Relaxed point defects in Nb5GaAs2 (I4/mcm)

Each is one defect in a periodic cell, named by the atoms that it adds and removes. Nearby atoms may have rearranged, and its site needn't be the most stable one. Unless it was free, the lattice is the bulk crystal's, which may come from another functional.

One interstitial O atom (As4Ga2Nb10O), relaxed in r2SCAN with the lattice free:
17
Lattice="0.0807 0.0806 5.4296 4.9753 -5.2173 -8.1446 4.9051 4.9052 -7.9911" pbc="T T T"
Nb 7.837 0.507 -10.55
As 6.637 1.52 -8.326
Nb 5.683 -2.899 -8.041
Nb 7.811 -0.886 -8.015
Nb 4.846 -0.271 -6.909
O 6.054 0.937 -5.771
As 6.707 -1.884 -5.524
Nb 4.222 -2.933 -5.405
Nb 5.705 2.801 -5.121
Nb 5.032 -0.085 -4.196
Ga 5.057 -5.065 -4.012
As 3.334 -1.783 -3.026
Nb 2.298 0.647 -2.611
Nb 4.312 2.774 -2.585
As 3.314 1.671 -0.094
Nb 2.265 -0.814 0.025
Ga 0.133 0.02 1.418
